Relaxed structures from a DFT study of gaseous CH2; name: methylene

They can include metastable forms and fragments. An ion may have rearranged or come apart. Learned potentials proposed many of the starting structures.

The neutral form of CH2 (1 C and 2 H atoms, triplet), relaxed in ωB97X-D3(BJ):
3
pbc="F F F"
C 0.121 0.219 0.118
H -0.909 0.098 0.425
H 0.788 -0.317 -0.543

The cation of CH2 (1 C and 2 H atoms, charge +1, doublet), relaxed in ωB97X-D3(BJ):
3
pbc="F F F"
C 0.112 0.181 0.12
H -0.938 0.126 0.44
H 0.826 -0.307 -0.56

The anion of CH2 (1 C and 2 H atoms, charge -1, doublet), relaxed in ωB97X-D3(BJ):
3
pbc="F F F"
C 0.181 0.404 0.155
H -0.844 -0.02 0.327
H 0.663 -0.384 -0.482
